Relaxed surfaces of ScAuGe (P63mc)

Miller indices refer to the conventional cell with roughly a = 4.3 Å, c = 6.8 Å. A slab's termination, or an adsorbate's site, needn't be the most stable one. Unless it was free, the lattice is the bulk crystal's, which may come from another functional.

A (10-12) slab (10 Au, 10 Ge and 10 Sc atoms), relaxed in r2SCAN with the first 8 atoms held:
30
Lattice="4.3238 0 0 0 10.1921 0 0 0 26.4289" pbc="T T F"
Ge 2.162 9.356 11.359
Au 2.162 7.039 12.53
Ge 0 2.425 13.052
Sc 2.162 4.29 13.233
Sc 0 9.386 13.233
Au 2.162 1.026 13.376
Ge 0 6.604 13.899
Au 0 4.288 15.07
Ge 0 8.049 7.84
Au 2.162 3.052 7.873
Sc 0 4.814 8.191
Sc 2.162 9.833 8.192
Au 2.162 6.83 8.498
Ge 0 1.864 8.687
Au 0 9.772 10.014
Ge 2.162 5.155 10.47
Sc 2.162 1.925 10.676
Sc 0 7.025 10.7
Au 0 3.755 10.804
Ge 2.162 9.878 15.539
Sc 2.162 6.81 15.672
Sc 0 1.475 15.943
Au 0 8.541 15.986
Ge 2.162 4.076 16.441
Au 2.162 2.013 17.901
Sc 0 4.012 18.22
Au 2.162 6.058 18.283
Sc 2.162 9.338 18.288
Ge 0 7.378 18.395
Ge 0 1.126 18.932

A (21-30) slab (16 Au, 16 Ge and 16 Sc atoms), relaxed in r2SCAN:
48
Lattice="6.9132 0 0 0 11.4397 0 0 0 26.2223" pbc="T T F"
Ge 2.087 8.872 7.839
Sc 3.433 11.236 7.948
Ge 5.526 6.23 8.209
Au 4.791 8.663 8.212
Au 1.239 6.55 8.486
Sc 6.867 3.923 8.993
Sc 3.555 4.198 8.969
Ge 1.991 1.804 9.14
Au 4.866 1.828 9.211
Ge 5.61 10.754 9.641
Au 1.371 10.658 9.714
Sc 6.843 8.235 10.191
Sc 3.369 8.111 10.395
Ge 2.067 5.657 10.776
Au 4.968 5.742 10.803
Au 1.421 3.197 11.289
Ge 5.533 3.238 11.34
Sc 3.453 0.87 11.554
Sc 0.018 0.764 11.73
Ge 2.046 9.9 12.145
Au 4.84 9.889 12.054
Au 1.353 7.435 12.559
Ge 5.551 7.45 12.618
Sc 3.506 4.846 13.117
Sc 0.05 4.959 13.105
Ge 2.094 2.356 13.604
Au 4.81 2.37 13.663
Ge 5.503 11.345 14.078
Au 1.384 11.356 14.168
Sc 3.475 9.042 14.492
Sc 6.909 8.935 14.668
Ge 2.076 6.567 14.883
Au 4.877 6.608 14.934
Au 1.511 4.063 15.42
Ge 5.523 4.148 15.447
Sc 6.826 1.694 15.827
Sc 3.386 1.571 16.031
Au 4.827 10.587 16.509
Ge 2.153 10.491 16.582
Au 1.41 7.978 17.011
Ge 5.448 8.002 17.082
Sc 3.411 5.883 17.229
Sc 0.098 5.607 17.253
Au 4.696 3.256 17.737
Au 1.335 1.142 18.01
Ge 2.069 3.576 18.014
Sc 6.89 10.009 18.274
Ge 5.544 0.933 18.383

A (10-11) slab (20 Au, 20 Ge and 20 Sc atoms), relaxed in r2SCAN with the first 30 atoms held:
60
Lattice="8.154 0 0 -2.2928 8.3381 0 0 0 31.3628" pbc="T T F"
Ge 1.247 2.585 12.179
Ge 0.101 6.754 12.179
Sc 6.509 4.032 12.296
Sc 5.363 8.201 12.296
Ge 5.324 1.464 12.728
Ge 4.178 5.633 12.728
Au 3.575 3.225 13.486
Au 2.429 7.394 13.486
Sc 2.432 0.669 13.942
Sc 1.286 4.838 13.942
Au -0.502 2.104 14.035
Au -1.648 6.273 14.035
Ge 0.101 0.028 15.471
Ge -1.045 4.197 15.471
Sc 5.363 1.475 15.588
Sc 4.216 5.644 15.588
Ge 3.032 3.076 16.02
Ge 1.885 7.245 16.02
Au 2.429 0.668 16.779
Au 1.282 4.837 16.779
Sc 0.139 2.28 17.234
Sc -1.007 6.45 17.234
Au 5.359 3.716 17.328
Au 4.213 7.885 17.328
Ge 5.962 1.639 18.764
Ge 4.816 5.809 18.764
Sc 3.07 3.086 18.881
Sc 1.924 7.255 18.881
Ge 1.885 0.518 19.313
Ge 0.739 4.687 19.313
Au 1.719 7.199 7.97
Ge 3.455 1.156 8.798
Ge 2.416 4.942 8.795
Sc 0.679 2.423 9.111
Sc -0.649 6.555 9.186
Ge 6.526 4.003 9.403
Ge 5.34 8.228 9.385
Au 5.872 1.617 10.098
Au 4.734 5.782 10.098
Sc 3.61 3.237 10.622
Sc 2.448 7.396 10.651
Au 1.866 0.507 10.816
Au 0.725 4.69 10.815
Au -0.998 6.476 20.091
Au 0.211 2.276 20.18
Sc 6.103 3.914 20.424
Sc 4.809 8.055 20.5
Au 4.25 1.063 20.61
Au 3.037 5.418 20.605
Ge 3.745 3.264 21.791
Sc 1.932 0.388 22.203
Sc 0.734 4.865 22.23
Ge 2.284 7.368 22.382
Ge -1.538 6.384 22.748
Ge -0.23 2.085 22.879
Au 6.289 3.953 23.196
Au 4.72 8.048 23.203
Sc 4.928 1.605 23.522
Sc 3.91 5.314 23.488
Au 2.133 2.837 23.728

A (21-33) slab (18 Au, 18 Ge and 18 Sc atoms), relaxed in r2SCAN with the first 22 atoms held:
54
Lattice="8.154 0 0 -1.1464 11.3821 0 0 0 25.553" pbc="T T F"
Sc 4.725 4.582 10.794
Ge 2.394 10.917 10.867
Au 5.868 7.161 11.098
Ge 6.471 9.686 11.068
Au 1.791 5.929 11.299
Sc 0.648 0.887 11.397
Sc 3.579 8.573 12
Ge 2.394 3.526 12.073
Ge 6.471 2.294 12.274
Au 4.721 11.152 12.304
Au 0.644 9.92 12.505
Sc 7.656 4.877 12.603
Sc 3.579 1.182 13.206
Ge 1.247 7.517 13.279
Au 4.721 3.761 13.51
Ge 5.324 6.285 13.48
Au 0.644 2.529 13.711
Sc 6.509 8.868 13.809
Sc 2.432 5.172 14.412
Ge 1.247 0.126 14.485
Au 3.575 7.751 14.716
Ge 4.178 10.276 14.686
Ge 0.868 9.275 7.22
Au 0.087 7.017 7.849
Sc 2.926 0.365 7.884
Au 4.132 5.016 8.136
Ge 4.739 2.609 8.271
Sc 5.773 8.321 8.545
Ge 0.614 1.724 8.576
Au 3.218 9.503 8.754
Au -0.723 10.579 8.847
Sc 1.654 4.167 9.084
Sc 5.934 0.437 9.519
Ge 3.486 7.024 9.554
Au 6.941 3.082 9.798
Ge 7.545 5.614 9.834
Au 2.983 1.958 10.176
Sc 0.763 8.343 10.16
Sc 6.492 1.429 14.939
Au -0.515 6.534 14.893
Ge 0.106 4.127 15.794
Sc 1.221 9.09 15.768
Ge 4.253 2.833 16.016
Au 3.732 0.253 16.172
Au 6.623 10.656 16.227
Sc 5.286 5.639 16.287
Sc 1.417 1.754 16.672
Au 2.578 4.455 16.988
Ge 6.95 8.146 16.956
Ge 2.947 7.022 17.205
Sc 4.391 9.309 17.218
Au 6.656 2.887 17.26
Sc 0.421 6.206 17.589
Ge 6.098 0.557 17.967

A (10-12) slab (20 Au, 20 Ge and 20 Sc atoms), relaxed in r2SCAN with the first 22 atoms held:
60
Lattice="8.6476 0 0 0 10.1921 0 0 0 27.5994" pbc="T T F"
Au 2.162 7.039 12.53
Au 6.486 7.039 12.53
Ge 0 2.425 13.052
Ge 4.324 2.425 13.052
Sc 2.162 4.29 13.233
Sc 6.486 4.29 13.233
Sc 0 9.386 13.233
Sc 4.324 9.386 13.233
Au 2.162 1.026 13.376
Au 6.486 1.026 13.376
Ge 0 6.604 13.899
Ge 4.324 6.604 13.899
Au 0 4.288 15.07
Au 4.324 4.288 15.07
Ge 2.162 9.866 15.592
Ge 6.486 9.866 15.592
Sc 0 1.539 15.772
Sc 4.324 1.539 15.772
Sc 2.162 6.635 15.772
Sc 6.486 6.635 15.772
Au 0 8.466 15.916
Au 4.324 8.466 15.916
Au 2.162 2.947 7.851
Ge 4.35 8.037 7.865
Ge 8.621 8.037 7.865
Sc 6.485 9.832 8.218
Sc 2.162 9.863 8.201
Sc 0.14 4.808 8.281
Sc 4.183 4.809 8.282
Au 6.485 6.715 8.459
Au 2.162 6.877 8.545
Ge 4.426 1.892 8.649
Ge 8.545 1.893 8.647
Au 0.02 9.821 10.031
Au 4.303 9.819 10.033
Ge 6.486 5.124 10.448
Ge 2.161 5.159 10.505
Sc 6.485 1.919 10.621
Sc 2.162 1.902 10.652
Sc 4.332 7.059 10.707
Sc 8.64 7.06 10.706
Au 4.325 3.736 10.813
Au 8.646 3.734 10.813
Ge 2.161 9.354 11.387
Ge 6.486 9.36 11.373
Ge 2.174 3.895 16.403
Ge 6.474 3.898 16.406
Au 2.109 1.717 17.694
Au 6.536 1.718 17.691
Sc 4.325 3.8 18.226
Sc 0.001 3.951 18.182
Au 2.18 5.836 18.32
Au 6.473 5.844 18.323
Ge 0.005 7.123 18.305
Sc 2.549 9.167 18.291
Sc 6.098 9.17 18.292
Ge 4.324 7.116 18.402
Ge 4.323 1.091 18.901
Ge 8.645 1.532 19.268
Au 0 9.306 19.521

A (10-13) slab (12 Au, 12 Ge and 12 Sc atoms), relaxed in r2SCAN with the first 15 atoms held:
36
Lattice="4.3238 0 0 2.1619 13.1903 0 0 0 26.3482" pbc="T T F"
Ge 4.324 0.771 11.048
Au 2.162 5.399 11.423
Ge 4.324 6.835 11.375
Au 2.162 11.463 11.751
Sc 2.162 8.63 11.911
Sc 2.162 0.441 12.892
Ge 4.324 10.772 13.011
Ge 2.162 3.646 13.338
Au 4.324 2.21 13.386
Au 4.324 8.274 13.713
Sc 4.324 5.441 13.874
Sc 2.162 10.442 14.855
Ge 2.162 7.583 14.973
Ge 4.324 0.457 15.3
Au 4.324 12.211 15.349
Ge 2.162 0.291 7.397
Au 2.163 12.207 7.883
Sc 4.324 1.96 8.057
Au 4.324 5.24 8.393
Ge 2.162 3.935 9.014
Sc 2.162 6.876 9.02
Ge 2.162 10.028 9.257
Au 4.324 8.763 9.681
Au 2.162 1.452 9.849
Sc 4.324 11.779 9.812
Sc 4.324 3.622 10.945
Au 2.162 5.103 15.722
Sc 2.162 2.209 15.82
Sc 4.324 7.543 16.744
Ge 4.324 4.712 17.111
Au 2.162 9.282 17.302
Ge 4.324 10.594 17.511
Au 4.324 2.105 17.692
Sc 2.162 12.452 17.84
Sc 2.162 3.817 18.537
Ge 2.162 1.137 18.822

A (20-23) slab (16 Au, 16 Ge and 16 Sc atoms), relaxed in r2SCAN with the first 20 atoms held:
48
Lattice="4.3238 0 0 2.1619 17.8147 0 0 0 25.7983" pbc="T T F"
Ge 4.324 2.716 10.686
Au 4.324 10.678 10.722
Au 4.324 14.935 10.964
Sc 2.162 13.101 11.083
Sc 4.324 8.058 11.809
Ge 2.162 6.186 11.897
Ge 2.162 10.443 12.139
Au 4.324 0.59 12.175
Au 4.324 4.847 12.417
Sc 2.162 3.014 12.536
Sc 2.162 15.784 13.262
Ge 4.324 13.913 13.35
Ge 2.162 0.355 13.592
Au 2.162 8.317 13.628
Au 2.162 12.573 13.87
Sc 4.324 10.74 13.989
Sc 2.162 5.696 14.716
Ge 4.324 3.825 14.803
Ge 4.324 8.082 15.045
Au 4.324 16.043 15.081
Ge 2.162 1.012 7.439
Sc 4.324 2.929 7.492
Ge 2.162 4.969 7.742
Au 2.162 13.812 8.18
Sc 4.324 15.624 8.218
Au 2.162 17.7 8.253
Ge 4.324 8.581 8.904
Sc 2.162 10.324 8.975
Ge 4.324 12.758 9.118
Au 2.162 2.962 9.404
Au 2.162 7.243 9.391
Sc 4.324 5.42 9.561
Sc 2.162 0.329 10.394
Ge 2.162 16.26 10.403
Sc 4.324 0.784 15.349
Au 2.162 2.546 15.373
Sc 4.324 13.353 16.178
Ge 2.162 15.964 16.472
Au 4.324 6.086 16.581
Au 4.324 10.221 16.631
Ge 2.162 11.548 16.572
Sc 2.162 8.22 16.868
Sc 4.324 3.517 17.69
Ge 2.162 1.688 17.914
Au 2.163 13.863 17.866
Ge 2.162 5.64 17.959
Au 4.324 0.389 18.061
Sc 4.324 16.358 18.103

A (10-10) slab (8 Au, 8 Ge and 8 Sc atoms), relaxed in r2SCAN:
24
Lattice="4.3238 0 0 0 6.9132 0 0 0 29.8781" pbc="T T F"
Sc 0 3.453 7.951
Ge 2.162 1.972 8.551
Au 2.162 4.814 8.921
Au 0 1.424 9.922
Ge 0 5.667 9.908
Sc 2.162 3.401 11.233
Sc 2.162 6.909 11.172
Au 0 4.83 12.447
Ge 0 2.067 12.455
Au 2.162 1.364 13.684
Ge 2.162 5.515 13.691
Sc 0 0.002 14.921
Sc 0 3.459 14.957
Ge 2.162 2.058 16.187
Au 2.162 4.821 16.194
Au 0 1.373 17.431
Ge 0 5.523 17.423
Sc 2.162 6.858 18.645
Sc 2.162 3.452 18.706
Ge 0 2.21 19.97
Au 0 4.881 19.956
Au 2.162 1.357 20.957
Ge 2.162 5.429 21.327
Sc 0 6.91 21.927
